Relaxed structures: Pmn21 Cu2ZnSiS4(010) on P63/mmc InSe(0001)

2 cells of Cu2ZnSiS4(010) on 6 of InSe(0001), with [100] along [1-100]; the film is strained by −1.0% and −4.3% in the plane and +2.7% along its normal. The learned potential PET-MAD placed the film on the substrate, for up to three pairs of terminations. DFT then relaxed up to 6 Å on each side of the interface, with the rest of the substrate held and the rest of the film rigid, and the same atoms of each slab alone.

The interface (24 Cu, 36 In, 48 S, 36 Se, 12 Si and 12 Zn atoms), relaxed in r2SCAN+rVV10:
168
Lattice="0 6.9726 0 -12.0769 0 0 0 0 56" pbc="T T F"
Se -12.07 2.33 6.548
Se -8.045 2.33 6.548
Se -4.019 2.33 6.548
Se -10.058 5.816 6.548
Se -6.032 5.816 6.548
Se -2.006 5.816 6.548
In -10.058 1.17 7.817
In -6.033 1.17 7.817
In -2.007 1.17 7.817
In -12.071 4.656 7.817
In -8.045 4.656 7.817
In -4.02 4.656 7.817
In -10.064 1.162 10.615
In -6.038 1.162 10.615
In -2.013 1.162 10.615
In -8.051 4.648 10.615
In -4.026 4.648 10.615
In 0 4.648 10.615
Se -8.051 2.324 11.883
Se -4.026 2.324 11.883
Se 0 2.324 11.883
Se -10.064 5.81 11.883
Se -6.038 5.81 11.883
Se -2.013 5.81 11.883
Se -10.064 1.162 15.012
Se -6.038 1.162 15.012
Se -2.013 1.162 15.012
Se -8.051 4.648 15.012
Se -4.026 4.648 15.012
Se 0 4.648 15.012
In -8.051 2.324 16.279
In -4.026 2.324 16.279
In 0 2.324 16.279
In -10.064 5.81 16.279
In -6.038 5.81 16.279
In -2.013 5.81 16.279
In -8.051 2.324 19.07
In -4.026 2.324 19.07
In 0 2.324 19.07
In -10.064 5.81 19.07
In -6.038 5.81 19.07
In -2.013 5.81 19.07
Se -10.064 1.162 20.338
Se -6.038 1.162 20.338
Se -2.013 1.162 20.338
Se -8.051 4.648 20.338
Se -4.026 4.648 20.338
Se 0 4.648 20.338
Se -8.051 2.324 23.467
Se -4.026 2.324 23.467
Se 0 2.324 23.467
Se -10.064 5.81 23.467
Se -6.038 5.81 23.467
Se -2.013 5.81 23.467
In -10.07 1.159 24.727
In -6.033 1.16 24.731
In -2.013 1.174 24.738
In -12.071 4.644 24.727
In -4.032 4.643 24.726
In -8.052 4.657 24.737
In -10.097 1.144 27.508
In -6.022 1.144 27.517
In -2.016 1.196 27.531
In -12.057 4.624 27.506
In -4.058 4.626 27.505
In -8.059 4.677 27.527
Se -8.064 2.321 28.708
Se -2.02 5.805 28.682
Se -12.067 2.324 28.828
Se -4.043 2.324 28.834
Se -10.085 5.81 28.812
Se -6.031 5.807 28.81
S -8.06 0.534 31.659
S -2.024 0.56 31.685
S -8.061 4.138 31.664
S -2.023 4.115 31.683
Cu -10.145 0.64 32.281
Cu -4.114 0.645 32.282
Cu -10.147 4.036 32.281
Cu -4.113 4.031 32.281
S -11.347 5.824 32.769
Si -7.457 5.824 32.8
S -5.304 5.824 32.775
Si -1.423 5.823 32.791
Zn -7.531 2.335 32.992
Zn -1.481 2.337 33.036
S -11.22 2.338 33.192
S -5.192 2.338 33.197
S -8.137 5.825 34.837
S -2.099 5.824 34.831
Zn -10.45 5.826 34.918
Zn -4.411 5.825 34.922
Si -10.454 2.339 35.184
S -8.327 2.339 35.161
Si -4.422 2.338 35.188
S -2.294 2.339 35.188
Cu -7.372 0.538 36.16
Cu -1.33 0.529 36.161
S -11.165 0.633 36.239
S -5.13 0.631 36.242
S -11.166 4.045 36.238
S -5.131 4.046 36.241
Cu -7.373 4.14 36.162
Cu -1.331 4.148 36.163
S -8.14 0.529 38.311
S -2.101 0.529 38.311
S -8.143 4.15 38.313
S -2.104 4.15 38.313
Cu -10.39 0.639 38.38
Cu -4.352 0.639 38.38
Cu -10.396 4.034 38.378
Cu -4.358 4.034 38.378
S -11.346 5.825 39.398
Si -7.436 5.825 39.42
S -5.307 5.825 39.398
Si -1.397 5.825 39.42
Zn -7.468 2.339 39.579
Zn -1.429 2.339 39.579
S -11.187 2.338 39.677
S -5.148 2.338 39.677
S -8.166 5.826 41.422
S -2.128 5.826 41.422
Zn -10.483 5.826 41.527
Zn -4.445 5.826 41.527
Si -10.457 2.34 41.68
S -8.328 2.339 41.707
Si -4.418 2.34 41.68
S -2.29 2.339 41.707
Cu -7.373 0.548 42.723
Cu -1.335 0.548 42.723
Cu -7.374 4.131 42.724
Cu -1.335 4.131 42.724
S -11.16 0.664 42.79
S -5.121 0.664 42.79
S -11.162 4.015 42.789
S -5.123 4.015 42.789
S -8.153 0.569 44.846
S -2.115 0.569 44.846
S -8.157 4.122 44.846
S -2.119 4.122 44.846
Cu -10.399 0.672 44.947
Cu -4.361 0.672 44.947
Cu -10.404 4.007 44.943
Cu -4.366 4.007 44.943
S -11.36 5.828 45.911
Si -7.45 5.831 45.892
S -5.322 5.828 45.911
Si -1.412 5.831 45.892
Zn -7.451 2.346 46.182
Zn -1.413 2.346 46.182
S -11.171 2.342 46.287
S -5.132 2.342 46.287
S -8.236 5.83 47.865
S -2.198 5.83 47.865
Zn -10.604 5.833 48.097
Zn -4.566 5.833 48.097
Si -10.486 2.345 48.333
S -8.336 2.342 48.337
Si -4.448 2.345 48.333
S -2.298 2.342 48.337
Cu -7.089 0.538 48.712
Cu -1.051 0.538 48.712
Cu -7.093 4.148 48.709
Cu -1.055 4.148 48.709
S -11.095 0.66 49.47
S -5.056 0.66 49.47
S -11.097 4.031 49.466
S -5.059 4.031 49.466

The strained slab of Pmn21 Cu2ZnSiS4(010) alone (24 Cu, 48 S, 12 Si and 12 Zn atoms), relaxed in r2SCAN+rVV10:
96
Lattice="0 6.9726 0 -12.0769 0 0 0 0 32" pbc="T T F"
S -8.074 0.552 7.089
S -2.036 0.552 7.089
S -8.074 4.136 7.088
S -2.036 4.136 7.088
Cu -10.13 0.646 7.802
Cu -4.092 0.646 7.802
Cu -10.13 4.04 7.802
Cu -4.091 4.04 7.802
S -11.355 5.829 8.222
Si -7.471 5.83 8.22
S -5.317 5.829 8.222
Si -1.432 5.83 8.22
Zn -7.548 2.344 8.442
Zn -1.509 2.344 8.442
S -11.24 2.343 8.661
S -5.201 2.343 8.661
S -8.143 5.829 10.264
S -2.105 5.829 10.264
Zn -10.456 5.83 10.372
Zn -4.418 5.83 10.372
Si -10.464 2.343 10.647
S -8.334 2.343 10.617
Si -4.425 2.343 10.647
S -2.296 2.343 10.617
Cu -7.377 0.533 11.604
Cu -1.339 0.533 11.604
Cu -7.378 4.152 11.607
Cu -1.34 4.152 11.607
S -11.171 0.634 11.697
S -5.133 0.634 11.697
S -11.173 4.053 11.696
S -5.134 4.053 11.696
S -8.138 0.531 13.76
S -2.099 0.531 13.76
Cu -10.388 0.642 13.83
Cu -4.35 0.642 13.83
Cu -10.394 4.036 13.827
Cu -4.356 4.036 13.827
S -8.141 4.152 13.762
S -2.102 4.152 13.762
S -11.344 5.827 14.848
S -5.305 5.827 14.848
Si -7.433 5.827 14.87
Si -1.395 5.827 14.87
Zn -7.466 2.341 15.028
Zn -1.427 2.341 15.028
S -11.185 2.34 15.126
S -5.146 2.34 15.126
S -8.164 5.828 16.871
S -2.126 5.828 16.871
Zn -10.481 5.828 16.976
Zn -4.443 5.828 16.976
Si -10.455 2.342 17.129
Si -4.416 2.342 17.129
S -8.326 2.341 17.156
S -2.288 2.341 17.156
Cu -7.371 0.55 18.172
Cu -1.333 0.55 18.172
S -11.158 0.666 18.239
S -5.119 0.666 18.239
S -11.16 4.017 18.238
S -5.121 4.017 18.238
Cu -7.372 4.133 18.173
Cu -1.333 4.133 18.173
S -8.151 0.571 20.295
S -2.113 0.571 20.295
S -8.155 4.124 20.296
S -2.117 4.124 20.296
Cu -10.397 0.674 20.396
Cu -4.359 0.674 20.396
Cu -10.402 4.009 20.392
Cu -4.364 4.009 20.392
Si -7.448 5.833 21.341
Si -1.41 5.833 21.341
S -11.358 5.83 21.36
S -5.32 5.83 21.36
Zn -7.449 2.348 21.631
Zn -1.411 2.348 21.631
S -11.169 2.345 21.736
S -5.13 2.345 21.736
S -8.234 5.833 23.314
S -2.196 5.833 23.314
Zn -10.602 5.835 23.546
Zn -4.564 5.835 23.546
Si -10.484 2.347 23.782
S -8.334 2.344 23.786
Si -4.445 2.347 23.782
S -2.296 2.344 23.786
Cu -7.087 0.54 24.161
Cu -1.049 0.54 24.161
Cu -7.091 4.15 24.158
Cu -1.053 4.15 24.158
S -11.092 0.662 24.919
S -5.054 0.662 24.919
S -11.095 4.033 24.915
S -5.057 4.033 24.915
